Relaxed surfaces of BaGeAg2Te4 (I222)

Miller indices refer to the conventional cell with roughly a = 7.3 Å, b = 7.7 Å, c = 8.7 Å. A slab's termination, or an adsorbate's site, needn't be the most stable one. Unless it was free, the lattice is the bulk crystal's, which may come from another functional.

A (001) slab (6 Ag, 3 Ba, 3 Ge and 12 Te atoms), relaxed in r2SCAN+rVV10:
24
Lattice="7.5233 0 0 0 7.8099 0 0 0 27.5189" pbc="T T F"
Te 5.939 1.488 7.858
Te 1.584 6.321 7.858
Ag 3.762 0 8.256
Ge 0 0 9.265
Ba 3.762 3.905 9.482
Te 1.471 1.526 10.81
Te 6.052 6.284 10.81
Ag 3.762 0 11.173
Ag 0 3.905 12.203
Te 5.258 2.369 12.318
Te 2.266 5.441 12.318
Ba 0 0 13.759
Ge 3.762 3.905 13.759
Te 2.266 2.369 15.201
Te 5.258 5.441 15.201
Ag 0 3.905 15.316
Ag 3.762 0 16.346
Te 6.052 1.526 16.709
Te 1.471 6.284 16.709
Ba 3.762 3.905 18.037
Ge 0 0 18.253
Ag 3.762 0 19.263
Te 1.584 1.488 19.661
Te 5.939 6.321 19.661
